Relaxed surfaces of VTi2 (P-3m1)

Miller indices refer to the conventional cell with roughly a = 4.5 Å, c = 2.8 Å. A slab's termination, or an adsorbate's site, needn't be the most stable one. Unless it was free, the lattice is the bulk crystal's, which may come from another functional.

A (01-11) slab (40 Ti and 20 V atoms), relaxed in r2SCAN+D4 with the first 12 atoms held:
60
Lattice="4.4808 0 0 0 19.2371 0 0 0 24.0235" pbc="T T F"
Ti 0 1.584 11.935
Ti 0 11.203 11.935
V 2.24 3.129 12.014
Ti 2.24 6.374 11.961
V 0 7.942 12.009
V 2.24 12.748 12.014
Ti 2.24 15.993 11.961
V 0 17.561 12.009
Ti 0 4.697 12.062
Ti 2.24 9.487 12.089
Ti 0 14.316 12.062
Ti 2.24 19.106 12.089
Ti 2.24 0.057 7.333
Ti 2.24 9.676 7.333
Ti 0 4.92 7.353
Ti 0 14.539 7.353
Ti 0 8.01 7.532
Ti 0 17.628 7.532
Ti 2.24 3.133 7.595
Ti 2.24 12.752 7.595
V 2.24 6.336 7.698
V 2.24 15.955 7.698
V 0 1.549 7.795
V 0 11.167 7.795
Ti 0 3.261 9.623
Ti 0 12.88 9.623
Ti 2.24 1.508 9.735
Ti 2.24 8.092 9.655
Ti 2.24 11.126 9.735
Ti 2.24 17.711 9.655
V 2.24 4.746 9.755
Ti 0 6.384 9.768
V 0 9.513 9.792
V 2.24 14.365 9.755
Ti 0 16.003 9.768
V 0 19.132 9.792
V 2.24 1.558 14.231
V 2.24 11.177 14.231
Ti 2.24 4.687 14.255
V 0 6.325 14.268
Ti 0 9.564 14.288
Ti 2.24 14.306 14.255
V 0 15.944 14.268
Ti 0 19.182 14.288
Ti 0 2.979 14.368
Ti 2.24 7.81 14.4
Ti 0 12.598 14.368
Ti 2.24 17.429 14.4
V 2.24 9.523 16.229
V 2.24 19.142 16.229
V 0 4.735 16.325
V 0 14.354 16.325
Ti 0 7.938 16.428
Ti 0 17.557 16.428
Ti 2.24 3.062 16.491
Ti 2.24 12.68 16.491
Ti 0 1.396 16.69
Ti 2.24 6.151 16.671
Ti 0 11.014 16.69
Ti 2.24 15.77 16.671

A (0001) slab (8 Ti and 4 V atoms), relaxed in r2SCAN+D4 with the first 6 atoms held:
12
Lattice="4.4808 0 0 -2.2404 3.8805 0 0 0 24.9914" pbc="T T F"
Ti 2.24 1.293 10.224
V 0 0 11.072
Ti 0 2.587 11.959
Ti 2.24 1.293 13.032
V 0 0 13.919
Ti 0 2.587 14.767
Ti 2.24 1.293 7.504
V 0 0 8.539
Ti 0 2.587 9.021
Ti 2.24 1.293 15.971
V 0 0 16.453
Ti 0 2.587 17.488

A (20-21) slab (32 Ti and 16 V atoms), relaxed in r2SCAN+D4 with the first 24 atoms held:
48
Lattice="4.4808 0 0 0 13.7611 0 0 0 25.9864" pbc="T T F"
V 2.24 0.16 10.591
Ti 0 2.53 10.644
Ti 2.24 4.693 10.554
V 0 7.04 10.591
Ti 2.24 9.411 10.644
Ti 0 11.573 10.554
Ti 0 0.131 12.138
Ti 2.24 7.012 12.138
V 2.24 2.501 12.19
Ti 0 4.849 12.227
V 0 9.382 12.19
Ti 2.24 11.729 12.227
Ti 2.24 0.341 13.848
Ti 0 2.504 13.759
V 2.24 4.852 13.796
Ti 0 7.222 13.848
Ti 2.24 9.385 13.759
V 0 11.732 13.796
Ti 0 4.823 15.343
Ti 2.24 11.704 15.343
V 0 0.313 15.395
Ti 2.24 2.66 15.432
V 2.24 7.193 15.395
Ti 0 9.541 15.432
Ti 2.24 0.059 7.397
Ti 0 6.94 7.397
V 0 2.467 7.537
V 2.24 9.347 7.537
Ti 2.24 4.631 7.552
Ti 0 11.511 7.552
Ti 0 0.136 8.994
Ti 2.24 2.318 8.995
V 0 4.7 8.966
Ti 2.24 7.017 8.994
Ti 0 9.199 8.995
V 2.24 11.58 8.966
Ti 2.24 0.336 16.992
V 0 2.653 17.02
Ti 2.24 5.035 16.991
Ti 0 7.217 16.992
V 2.24 9.534 17.02
Ti 0 11.915 16.991
Ti 2.24 2.722 18.434
V 0 4.886 18.449
Ti 0 9.603 18.434
V 2.24 11.767 18.449
Ti 0 0.413 18.589
Ti 2.24 7.294 18.589

A (11-20) slab (40 Ti and 20 V atoms), relaxed in r2SCAN+D4 with the first 12 atoms held:
60
Lattice="7.761 0 0 0 11.3638 0 0 0 23.6616" pbc="T T F"
Ti 6.467 0.884 11.831
Ti 1.293 1.957 11.831
V 3.88 2.844 11.831
Ti 6.467 3.692 11.831
Ti 1.293 4.831 11.831
V 3.88 5.679 11.831
Ti 6.467 6.566 11.831
Ti 1.293 7.639 11.831
V 3.88 8.526 11.831
Ti 6.467 9.374 11.831
Ti 1.293 10.512 11.831
V 3.88 11.361 11.831
Ti 6.548 0.901 7.331
Ti 1.213 1.94 7.331
Ti 6.548 6.583 7.331
Ti 1.213 7.622 7.331
V 3.854 0.013 7.489
V 3.906 2.828 7.489
Ti 6.469 3.748 7.501
Ti 1.292 4.775 7.501
V 3.854 5.694 7.489
V 3.906 8.51 7.489
Ti 6.469 9.43 7.501
Ti 1.292 10.457 7.501
Ti 2.571 0.886 9.535
Ti 5.19 1.955 9.535
Ti 2.571 6.568 9.535
Ti 5.19 7.636 9.535
V 0 0.001 9.589
V 0 2.84 9.589
Ti 2.582 3.696 9.625
Ti 5.179 4.827 9.625
V 0 5.683 9.589
V 0 8.522 9.589
Ti 2.582 9.378 9.625
Ti 5.179 10.508 9.625
Ti 2.582 3.696 14.037
Ti 5.179 4.827 14.037
Ti 2.582 9.378 14.037
Ti 5.179 10.508 14.037
V 0 0.001 14.073
Ti 2.571 0.886 14.126
Ti 5.19 1.955 14.126
V 0 2.84 14.073
V 0 5.683 14.073
Ti 2.571 6.568 14.126
Ti 5.19 7.636 14.126
V 0 8.522 14.073
V 3.854 0.013 16.173
V 3.906 2.828 16.173
Ti 6.469 3.748 16.16
Ti 1.292 4.775 16.16
V 3.854 5.694 16.173
V 3.906 8.51 16.173
Ti 6.469 9.43 16.16
Ti 1.292 10.457 16.16
Ti 6.548 0.901 16.33
Ti 1.213 1.94 16.33
Ti 6.548 6.583 16.33
Ti 1.213 7.622 16.33

A (01-12) slab (64 Ti and 32 V atoms), relaxed in r2SCAN+D4 with the first 40 atoms held:
96
Lattice="4.4808 0 0 0 33.0585 0 0 0 24.8089" pbc="T T F"
V 0 0.978 10.401
V 0 9.24 10.406
V 0 17.507 10.401
V 0 25.769 10.406
Ti 2.24 7.734 10.758
Ti 2.24 15.987 10.789
Ti 2.24 24.263 10.758
Ti 2.24 32.516 10.789
Ti 0 6.128 11.383
Ti 0 14.404 11.352
Ti 0 22.657 11.383
Ti 0 30.933 11.352
V 2.24 4.622 11.735
V 2.24 12.884 11.74
V 2.24 21.151 11.735
V 2.24 29.413 11.74
Ti 0 3.102 12.123
Ti 0 11.378 12.092
Ti 0 19.631 12.123
Ti 0 27.907 12.092
Ti 2.24 1.519 12.686
Ti 2.24 9.772 12.717
Ti 2.24 18.048 12.686
Ti 2.24 26.301 12.717
V 0 -0.001 13.074
V 0 8.266 13.069
V 0 16.528 13.074
V 0 24.795 13.069
Ti 2.24 15.022 13.426
Ti 2.24 31.551 13.426
Ti 2.24 6.746 13.457
Ti 2.24 23.275 13.457
Ti 0 5.163 14.02
Ti 0 21.692 14.02
Ti 0 13.416 14.05
Ti 0 29.945 14.05
V 2.24 3.643 14.408
V 2.24 11.91 14.403
V 2.24 20.172 14.408
V 2.24 28.439 14.403
Ti 2.24 3.807 7.59
Ti 2.24 12.074 7.603
Ti 2.24 20.337 7.59
Ti 2.24 28.603 7.603
Ti 2.24 0.36 8.133
V 0 1.88 8.106
Ti 2.24 8.643 8.098
V 0 10.207 8.111
Ti 2.24 16.89 8.133
V 0 18.409 8.106
Ti 2.24 25.172 8.098
V 0 26.736 8.111
Ti 0 7.028 8.629
Ti 0 23.557 8.629
Ti 0 15.277 8.739
Ti 0 31.806 8.739
V 2.24 5.648 9.343
V 2.24 22.178 9.343
Ti 0 4.173 9.388
Ti 0 12.404 9.361
V 2.24 13.913 9.414
Ti 0 20.702 9.388
Ti 0 28.933 9.361
V 2.24 30.442 9.414
Ti 2.24 10.751 9.924
Ti 2.24 27.281 9.924
Ti 2.24 2.531 9.956
Ti 2.24 19.06 9.956
Ti 0 2.089 14.853
Ti 0 10.398 14.885
Ti 0 18.619 14.853
Ti 0 26.928 14.885
Ti 2.24 0.448 15.421
V 0 7.237 15.394
Ti 2.24 8.746 15.448
Ti 2.24 16.977 15.421
V 0 23.766 15.394
Ti 2.24 25.276 15.448
V 0 15.501 15.466
V 0 32.031 15.466
Ti 2.24 5.873 16.07
Ti 2.24 22.402 16.07
Ti 2.24 14.122 16.18
Ti 2.24 30.651 16.18
V 2.24 2.741 16.703
Ti 0 4.26 16.676
V 2.24 10.943 16.698
Ti 0 12.507 16.711
V 2.24 19.27 16.703
Ti 0 20.79 16.676
V 2.24 27.472 16.698
Ti 0 29.036 16.711
Ti 0 0.813 17.218
Ti 0 9.076 17.206
Ti 0 17.342 17.218
Ti 0 25.605 17.206
